Relaxed structures from a DFT study of the etch step *CoBr + *Br → CoBr2(g) (the Co is an adatom, and takes Br from the terrace) on Co(0001) with 4.8 Br per nm² on its terrace

They can include metastable forms and reference structures, such as a clean host or a free molecule. Learned potentials proposed many of the starting structures, and made any amorphous part.

A slab (5 Br and 65 Co atoms, net moment 118.1 μB), relaxed in r2SCAN+rVV10 with the first 32 atoms held:
70
Lattice="9.8533 0 0 -4.9267 8.5332 0 0 0 22.5" pbc="T T F"
Co 0 1.422 6
Co 2.463 1.422 6
Co 4.927 1.422 6
Co 7.39 1.422 6
Co -1.232 3.555 6
Co 1.232 3.555 6
Co 3.695 3.555 6
Co 6.158 3.555 6
Co -2.463 5.689 6
Co 0 5.689 6
Co 2.463 5.689 6
Co 4.927 5.689 6
Co -3.695 7.822 6
Co -1.232 7.822 6
Co 1.232 7.822 6
Co 3.695 7.822 6
Co 1.232 0.711 8.001
Co 3.695 0.711 8.001
Co 6.158 0.711 8.001
Co 8.622 0.711 8.001
Co 0 2.844 8.001
Co 2.463 2.844 8.001
Co 4.927 2.844 8.001
Co 7.39 2.844 8.001
Co -1.232 4.978 8.001
Co 1.232 4.978 8.001
Co 3.695 4.978 8.001
Co 6.158 4.978 8.001
Co -2.463 7.111 8.001
Co 0 7.111 8.001
Co 2.463 7.111 8.001
Co 4.927 7.111 8.001
Co 4.937 1.399 10.007
Co 3.683 3.553 10.045
Co 2.442 5.709 10.03
Co 4.945 5.693 10.037
Co -0.006 1.42 10.082
Co 2.458 1.444 10.084
Co 7.388 1.429 10.087
Co -1.226 3.548 10.074
Co 1.244 3.562 10.093
Co 6.176 3.576 10.063
Co -2.474 5.694 10.095
Co -0.017 5.679 10.076
Co -3.686 7.842 10.055
Co -1.244 7.805 10.057
Co 1.222 7.825 10.087
Co 3.682 7.829 10.058
Co 3.709 0.695 11.933
Co 4.909 2.787 11.916
Co 3.665 4.999 11.916
Co 4.914 7.122 11.939
Co 1.235 0.707 12.027
Co 6.123 0.723 12.023
Co 8.623 0.679 12.038
Co 0.024 2.862 12.011
Co 7.389 2.858 12.036
Co -1.25 4.942 12.017
Co 1.222 5.005 12.008
Co -2.475 7.138 12.03
Co 0.005 7.119 12.019
Co 2.468 7.094 12.015
Co 2.509 2.86 12.142
Co 6.072 4.944 12.125
Co 4.45 3.97 13.767
Br 7.358 1.43 14.045
Br 1.245 6.381 14.048
Br 1.188 2.074 14.057
Br -2.444 5.745 14.05
Br 4.212 3.804 15.988

A slab (5 Br and 65 Co atoms, net moment 118.3 μB), relaxed in r2SCAN+rVV10 with the first 32 atoms held:
70
Lattice="9.8533 0 0 -4.9267 8.5332 0 0 0 22.5" pbc="T T F"
Co 0 1.422 6
Co 2.463 1.422 6
Co 4.927 1.422 6
Co 7.39 1.422 6
Co -1.232 3.555 6
Co 1.232 3.555 6
Co 3.695 3.555 6
Co 6.158 3.555 6
Co -2.463 5.689 6
Co 0 5.689 6
Co 2.463 5.689 6
Co 4.927 5.689 6
Co -3.695 7.822 6
Co -1.232 7.822 6
Co 1.232 7.822 6
Co 3.695 7.822 6
Co 1.232 0.711 8.001
Co 3.695 0.711 8.001
Co 6.158 0.711 8.001
Co 8.622 0.711 8.001
Co 0 2.844 8.001
Co 2.463 2.844 8.001
Co 4.927 2.844 8.001
Co 7.39 2.844 8.001
Co -1.232 4.978 8.001
Co 1.232 4.978 8.001
Co 3.695 4.978 8.001
Co 6.158 4.978 8.001
Co -2.463 7.111 8.001
Co 0 7.111 8.001
Co 2.463 7.111 8.001
Co 4.927 7.111 8.001
Co 2.448 1.412 10.02
Co 4.93 1.413 10.034
Co -1.239 3.563 10.035
Co 1.23 3.574 10.026
Co 4.943 5.711 10.035
Co -0.017 1.411 10.089
Co 7.394 1.423 10.092
Co 3.7 3.552 10.052
Co 6.163 3.575 10.056
Co -2.466 5.699 10.095
Co 0.004 5.684 10.097
Co 2.447 5.694 10.054
Co -3.686 7.822 10.088
Co -1.235 7.806 10.075
Co 1.227 7.829 10.067
Co 3.681 7.836 10.1
Co 3.684 0.732 11.945
Co 0.019 2.879 11.927
Co 3.731 5.015 11.936
Co 1.248 0.732 12.014
Co 6.123 0.73 12.009
Co 2.43 2.818 11.959
Co 4.923 2.835 11.979
Co 7.398 2.861 11.986
Co -1.219 4.936 12.001
Co 6.109 4.956 12.048
Co 0.017 7.128 12.018
Co 2.446 7.091 12.001
Co 4.902 7.117 11.997
Co 1.268 4.96 12.095
Co -2.428 7.128 12.075
Co 8.646 0.713 12.197
Co 3.597 3.624 13.733
Br -2.41 5.557 14.037
Br 7.083 1.635 14.066
Br 1.234 6.463 14.064
Br -4.634 8.402 14.064
Br 3.733 3.64 15.965

A slab (5 Br and 65 Co atoms, net moment 118.2 μB), relaxed in r2SCAN+rVV10 with the first 32 atoms held:
70
Lattice="9.8533 0 0 -4.9267 8.5332 0 0 0 22.5" pbc="T T F"
Co 0 1.422 6
Co 2.463 1.422 6
Co 4.927 1.422 6
Co 7.39 1.422 6
Co -1.232 3.555 6
Co 1.232 3.555 6
Co 3.695 3.555 6
Co 6.158 3.555 6
Co -2.463 5.689 6
Co 0 5.689 6
Co 2.463 5.689 6
Co 4.927 5.689 6
Co -3.695 7.822 6
Co -1.232 7.822 6
Co 1.232 7.822 6
Co 3.695 7.822 6
Co 1.232 0.711 8.001
Co 3.695 0.711 8.001
Co 6.158 0.711 8.001
Co 8.622 0.711 8.001
Co 0 2.844 8.001
Co 2.463 2.844 8.001
Co 4.927 2.844 8.001
Co 7.39 2.844 8.001
Co -1.232 4.978 8.001
Co 1.232 4.978 8.001
Co 3.695 4.978 8.001
Co 6.158 4.978 8.001
Co -2.463 7.111 8.001
Co 0 7.111 8.001
Co 2.463 7.111 8.001
Co 4.927 7.111 8.001
Co -0.002 1.419 10.047
Co 4.929 1.399 10.035
Co 2.436 5.713 10.034
Co 4.942 5.69 10.031
Co 2.463 1.44 10.097
Co 7.387 1.432 10.084
Co 3.68 3.542 10.056
Co -1.236 3.558 10.062
Co 1.249 3.562 10.077
Co 6.169 3.576 10.067
Co -2.471 5.7 10.095
Co -0.017 5.683 10.074
Co -3.69 7.834 10.055
Co -1.24 7.82 10.072
Co 1.226 7.831 10.088
Co 3.679 7.829 10.057
Co 4.929 2.805 11.935
Co 0.016 2.862 11.941
Co 3.664 5 11.905
Co 4.902 7.113 11.936
Co 1.197 0.693 12
Co 3.714 0.696 12.018
Co 6.131 0.727 12.042
Co 8.653 0.698 12.021
Co 7.395 2.861 12.032
Co -1.239 4.949 12.019
Co 1.217 4.979 12.026
Co -2.472 7.121 12.019
Co 0.008 7.12 12.008
Co 2.466 7.099 12.017
Co 6.081 4.955 12.115
Co 2.491 2.892 12.154
Co 4.484 4.055 13.771
Br 2.372 1.254 14.042
Br 7.47 1.446 14.044
Br 1.24 6.403 14.04
Br -2.432 5.726 14.056
Br 4.229 4.061 16.002

A slab (3 Br and 64 Co atoms, net moment 115.3 μB), relaxed in r2SCAN+rVV10 with the first 32 atoms held:
67
Lattice="9.8533 0 0 -4.9267 8.5332 0 0 0 22.5" pbc="T T F"
Co 0 1.422 6
Co 2.463 1.422 6
Co 4.927 1.422 6
Co 7.39 1.422 6
Co -1.232 3.555 6
Co 1.232 3.555 6
Co 3.695 3.555 6
Co 6.158 3.555 6
Co -2.463 5.689 6
Co 0 5.689 6
Co 2.463 5.689 6
Co 4.927 5.689 6
Co -3.695 7.822 6
Co -1.232 7.822 6
Co 1.232 7.822 6
Co 3.695 7.822 6
Co 1.232 0.711 8.001
Co 3.695 0.711 8.001
Co 6.158 0.711 8.001
Co 8.622 0.711 8.001
Co 0 2.844 8.001
Co 2.463 2.844 8.001
Co 4.927 2.844 8.001
Co 7.39 2.844 8.001
Co -1.232 4.978 8.001
Co 1.232 4.978 8.001
Co 3.695 4.978 8.001
Co 6.158 4.978 8.001
Co -2.463 7.111 8.001
Co 0 7.111 8.001
Co 2.463 7.111 8.001
Co 4.927 7.111 8.001
Co -2.47 5.7 10.044
Co 4.916 5.693 10.031
Co -0.005 1.416 10.068
Co 2.455 1.427 10.082
Co 4.922 1.418 10.066
Co 7.386 1.43 10.086
Co 3.681 3.55 10.055
Co -1.24 3.551 10.053
Co 1.231 3.562 10.062
Co 6.157 3.555 10.06
Co -0.002 5.692 10.066
Co 2.452 5.698 10.081
Co -3.698 7.837 10.056
Co -1.23 7.828 10.067
Co 1.229 7.832 10.097
Co 3.674 7.832 10.068
Co -0.002 2.86 11.95
Co 1.196 0.686 12.035
Co 3.721 0.692 12.023
Co 6.122 0.732 12.036
Co 8.644 0.692 12.037
Co 2.46 2.877 12.032
Co 4.921 2.869 11.954
Co 7.386 2.89 12.036
Co -1.259 4.974 11.955
Co 1.215 4.966 12.027
Co 3.721 4.973 11.958
Co 6.146 4.993 11.96
Co -2.467 7.098 11.961
Co -0.012 7.107 12.029
Co 2.468 7.089 12.035
Co 4.917 7.108 11.95
Br 2.467 1.414 14.032
Br 7.406 1.473 14.042
Br 1.199 6.35 14.055

A slab (3 Br and 64 Co atoms, net moment 115.4 μB), relaxed in r2SCAN+rVV10 with the first 32 atoms held:
67
Lattice="9.8533 0 0 -4.9267 8.5332 0 0 0 22.5" pbc="T T F"
Co 0 1.422 6
Co 2.463 1.422 6
Co 4.927 1.422 6
Co 7.39 1.422 6
Co -1.232 3.555 6
Co 1.232 3.555 6
Co 3.695 3.555 6
Co 6.158 3.555 6
Co -2.463 5.689 6
Co 0 5.689 6
Co 2.463 5.689 6
Co 4.927 5.689 6
Co -3.695 7.822 6
Co -1.232 7.822 6
Co 1.232 7.822 6
Co 3.695 7.822 6
Co 1.232 0.711 8.001
Co 3.695 0.711 8.001
Co 6.158 0.711 8.001
Co 8.622 0.711 8.001
Co 0 2.844 8.001
Co 2.463 2.844 8.001
Co 4.927 2.844 8.001
Co 7.39 2.844 8.001
Co -1.232 4.978 8.001
Co 1.232 4.978 8.001
Co 3.695 4.978 8.001
Co 6.158 4.978 8.001
Co -2.463 7.111 8.001
Co 0 7.111 8.001
Co 2.463 7.111 8.001
Co 4.927 7.111 8.001
Co -0.003 1.413 10.063
Co 2.449 1.425 10.053
Co 4.926 1.418 10.052
Co 7.385 1.428 10.097
Co -1.248 3.549 10.051
Co 1.225 3.569 10.06
Co 3.694 3.567 10.052
Co 6.163 3.556 10.059
Co -2.471 5.706 10.051
Co 0.009 5.686 10.051
Co 2.456 5.691 10.098
Co 4.909 5.697 10.063
Co -3.698 7.823 10.097
Co -1.245 7.819 10.059
Co 1.237 7.833 10.063
Co 3.689 7.825 10.078
Co 0.008 2.854 11.949
Co -1.235 4.98 11.944
Co 6.155 4.967 11.948
Co -0.016 7.12 11.947
Co 3.704 0.725 11.954
Co 6.118 0.697 12.037
Co 8.634 0.71 12.017
Co 1.231 0.753 12.038
Co 2.462 2.83 11.955
Co 4.906 2.853 11.954
Co 7.392 2.891 12.05
Co 3.724 4.957 12.038
Co -2.431 7.085 12.048
Co 2.454 7.129 12.019
Co 4.912 7.101 12.018
Co 1.186 4.964 12.051
Br 7.385 1.421 14.039
Br 2.464 5.692 14.041
Br -3.7 7.825 14.04

A slab (3 Br and 64 Co atoms, net moment 115.4 μB), relaxed in r2SCAN+rVV10 with the first 32 atoms held:
67
Lattice="9.8533 0 0 -4.9267 8.5332 0 0 0 22.5" pbc="T T F"
Co 0 1.422 6
Co 2.463 1.422 6
Co 4.927 1.422 6
Co 7.39 1.422 6
Co -1.232 3.555 6
Co 1.232 3.555 6
Co 3.695 3.555 6
Co 6.158 3.555 6
Co -2.463 5.689 6
Co 0 5.689 6
Co 2.463 5.689 6
Co 4.927 5.689 6
Co -3.695 7.822 6
Co -1.232 7.822 6
Co 1.232 7.822 6
Co 3.695 7.822 6
Co 1.232 0.711 8.001
Co 3.695 0.711 8.001
Co 6.158 0.711 8.001
Co 8.622 0.711 8.001
Co 0 2.844 8.001
Co 2.463 2.844 8.001
Co 4.927 2.844 8.001
Co 7.39 2.844 8.001
Co -1.232 4.978 8.001
Co 1.232 4.978 8.001
Co 3.695 4.978 8.001
Co 6.158 4.978 8.001
Co -2.463 7.111 8.001
Co 0 7.111 8.001
Co 2.463 7.111 8.001
Co 4.927 7.111 8.001
Co 1.238 3.553 10.047
Co -0.011 5.688 10.041
Co -1.236 7.838 10.047
Co -0.004 1.415 10.067
Co 2.456 1.424 10.097
Co 4.917 1.429 10.069
Co 7.391 1.432 10.064
Co -1.244 3.556 10.06
Co 3.69 3.553 10.069
Co 6.149 3.557 10.087
Co -2.475 5.687 10.061
Co 2.462 5.702 10.059
Co 4.929 5.695 10.065
Co -3.708 7.831 10.068
Co 1.237 7.824 10.058
Co 3.684 7.821 10.086
Co -0.009 2.862 11.948
Co -2.456 7.101 11.95
Co 1.215 0.706 12.025
Co 3.723 0.684 12.039
Co 6.145 0.704 11.95
Co 8.618 0.75 12.023
Co 4.914 2.842 12.023
Co 7.425 2.829 12.036
Co 2.449 2.889 12.04
Co -1.21 4.995 11.966
Co 1.226 4.978 11.956
Co 3.678 4.976 11.952
Co 6.158 5.021 12.039
Co -0.007 7.112 11.955
Co 2.429 7.096 12.046
Co 4.956 7.094 12.026
Br 2.466 1.427 14.041
Br 6.165 3.558 14.04
Br 3.705 7.837 14.032

A molecule (2 Br and 1 Co atoms, net moment 3 μB), relaxed in r2SCAN+rVV10:
3
pbc="F F F"
Co 0.001 -0.001 0
Br -1.921 -0.998 0.378
Br 1.92 0.998 -0.378

A slab (5 Br and 65 Co atoms, net moment 118.3 μB), relaxed in r2SCAN+rVV10 with the first 32 atoms held:
70
Lattice="9.8533 0 0 -4.9267 8.5332 0 0 0 22.5" pbc="T T F"
Co 0 1.422 6
Co 2.463 1.422 6
Co 4.927 1.422 6
Co 7.39 1.422 6
Co -1.232 3.555 6
Co 1.232 3.555 6
Co 3.695 3.555 6
Co 6.158 3.555 6
Co -2.463 5.689 6
Co 0 5.689 6
Co 2.463 5.689 6
Co 4.927 5.689 6
Co -3.695 7.822 6
Co -1.232 7.822 6
Co 1.232 7.822 6
Co 3.695 7.822 6
Co 1.232 0.711 8.001
Co 3.695 0.711 8.001
Co 6.158 0.711 8.001
Co 8.622 0.711 8.001
Co 0 2.844 8.001
Co 2.463 2.844 8.001
Co 4.927 2.844 8.001
Co 7.39 2.844 8.001
Co -1.232 4.978 8.001
Co 1.232 4.978 8.001
Co 3.695 4.978 8.001
Co 6.158 4.978 8.001
Co -2.463 7.111 8.001
Co 0 7.111 8.001
Co 2.463 7.111 8.001
Co 4.927 7.111 8.001
Co 2.458 1.398 10.045
Co -1.266 3.565 10.012
Co 1.22 3.573 10.036
Co 3.73 3.575 10.023
Co -2.476 5.71 10.047
Co 0.009 1.41 10.069
Co 4.916 1.423 10.087
Co 7.39 1.421 10.074
Co 6.154 3.564 10.078
Co 0.022 5.687 10.085
Co 2.449 5.661 10.094
Co 4.918 5.704 10.077
Co -3.696 7.839 10.103
Co -1.226 7.82 10.085
Co 1.221 7.831 10.056
Co 3.685 7.824 10.056
Co -0.079 2.882 11.899
Co 2.517 2.851 11.882
Co -1.24 4.975 11.935
Co 2.443 7.108 11.941
Co 6.182 0.711 12.013
Co 8.633 0.689 12.012
Co 4.922 2.816 12.027
Co 7.377 2.86 12.015
Co 3.691 4.948 12.036
Co 6.191 4.994 12.005
Co -2.471 7.11 12.011
Co 0.02 7.109 12.022
Co 4.913 7.138 12.017
Co 3.655 0.742 12.064
Co 1.209 0.772 12.12
Co 1.233 4.968 12.164
Co 1.253 2.851 13.774
Br 4.968 5.691 14.037
Br 6.207 2.121 14.05
Br -1.254 7.767 14.054
Br 0.041 0.845 14.354
Br 1.271 4.973 14.714

A slab (5 Br and 65 Co atoms, net moment 118.4 μB), relaxed in r2SCAN+rVV10 with the first 32 atoms held:
70
Lattice="9.8533 0 0 -4.9267 8.5332 0 0 0 22.5" pbc="T T F"
Co 0 1.422 6
Co 2.463 1.422 6
Co 4.927 1.422 6
Co 7.39 1.422 6
Co -1.232 3.555 6
Co 1.232 3.555 6
Co 3.695 3.555 6
Co 6.158 3.555 6
Co -2.463 5.689 6
Co 0 5.689 6
Co 2.463 5.689 6
Co 4.927 5.689 6
Co -3.695 7.822 6
Co -1.232 7.822 6
Co 1.232 7.822 6
Co 3.695 7.822 6
Co 1.232 0.711 8.001
Co 3.695 0.711 8.001
Co 6.158 0.711 8.001
Co 8.622 0.711 8.001
Co 0 2.844 8.001
Co 2.463 2.844 8.001
Co 4.927 2.844 8.001
Co 7.39 2.844 8.001
Co -1.232 4.978 8.001
Co 1.232 4.978 8.001
Co 3.695 4.978 8.001
Co 6.158 4.978 8.001
Co -2.463 7.111 8.001
Co 0 7.111 8.001
Co 2.463 7.111 8.001
Co 4.927 7.111 8.001
Co 1.2 3.56 10.02
Co 3.677 3.572 10.045
Co 6.18 3.579 10.014
Co 3.69 7.827 10.047
Co -0.007 1.424 10.074
Co 2.469 1.402 10.088
Co 4.906 1.396 10.052
Co 7.374 1.421 10.054
Co -1.231 3.57 10.051
Co -2.472 5.71 10.077
Co -0.012 5.716 10.053
Co 2.484 5.683 10.067
Co 4.912 5.668 10.096
Co -3.702 7.828 10.07
Co -1.231 7.842 10.13
Co 1.229 7.823 10.086
Co 4.98 2.843 11.881
Co 7.384 2.841 11.934
Co 2.407 2.871 11.919
Co 1.234 4.972 11.929
Co 4.913 7.098 11.946
Co 8.59 0.706 11.988
Co -0.017 2.885 12.012
Co -1.193 4.973 12
Co 6.161 4.954 12.03
Co 0.005 7.107 12.035
Co 2.496 7.09 11.988
Co -2.479 7.154 12.044
Co 1.216 0.695 12.058
Co 6.151 0.749 12.05
Co 3.665 0.777 12.185
Co 3.698 4.961 12.16
Co 3.764 2.846 13.799
Br -0.233 1.526 14.038
Br -2.381 5.633 14.035
Br 1.37 7.773 14.025
Br 3.19 0.751 14.666
Br 3.768 4.999 14.682

A slab (5 Br and 65 Co atoms, net moment 118.4 μB), relaxed in r2SCAN+rVV10 with the first 32 atoms held:
70
Lattice="9.8533 0 0 -4.9267 8.5332 0 0 0 22.5" pbc="T T F"
Co 0 1.422 6
Co 2.463 1.422 6
Co 4.927 1.422 6
Co 7.39 1.422 6
Co -1.232 3.555 6
Co 1.232 3.555 6
Co 3.695 3.555 6
Co 6.158 3.555 6
Co -2.463 5.689 6
Co 0 5.689 6
Co 2.463 5.689 6
Co 4.927 5.689 6
Co -3.695 7.822 6
Co -1.232 7.822 6
Co 1.232 7.822 6
Co 3.695 7.822 6
Co 1.232 0.711 8.001
Co 3.695 0.711 8.001
Co 6.158 0.711 8.001
Co 8.622 0.711 8.001
Co 0 2.844 8.001
Co 2.463 2.844 8.001
Co 4.927 2.844 8.001
Co 7.39 2.844 8.001
Co -1.232 4.978 8.001
Co 1.232 4.978 8.001
Co 3.695 4.978 8.001
Co 6.158 4.978 8.001
Co -2.463 7.111 8.001
Co 0 7.111 8.001
Co 2.463 7.111 8.001
Co 4.927 7.111 8.001
Co 1.195 3.577 10.025
Co 3.69 3.573 10.031
Co 6.177 3.563 10.018
Co -0.003 1.424 10.066
Co 2.462 1.388 10.063
Co 4.896 1.392 10.068
Co 7.382 1.437 10.07
Co -1.24 3.561 10.081
Co -2.459 5.709 10.051
Co -0.002 5.699 10.066
Co 2.458 5.682 10.107
Co 4.902 5.68 10.065
Co -3.716 7.818 10.076
Co 1.238 7.825 10.059
Co 3.687 7.817 10.07
Co -1.251 7.852 10.111
Co 2.395 2.811 11.868
Co 4.981 2.851 11.903
Co 6.141 4.973 11.936
Co 6.174 0.727 12.006
Co 8.618 0.712 11.982
Co 0.012 2.825 12.018
Co 7.37 2.879 12.03
Co -1.224 5.026 12.012
Co 1.241 4.974 12.026
Co -2.448 7.092 12.028
Co -0.021 7.129 11.956
Co 2.449 7.136 12.035
Co 4.907 7.062 11.993
Co 1.215 0.717 12.062
Co 3.704 4.93 12.111
Co 3.727 0.78 12.245
Co 3.628 2.899 13.779
Br 7.436 0.058 14.042
Br -1.215 3.642 14.038
Br -3.768 7.646 14.032
Br 2.525 4.96 14.342
Br 4.068 0.882 14.818
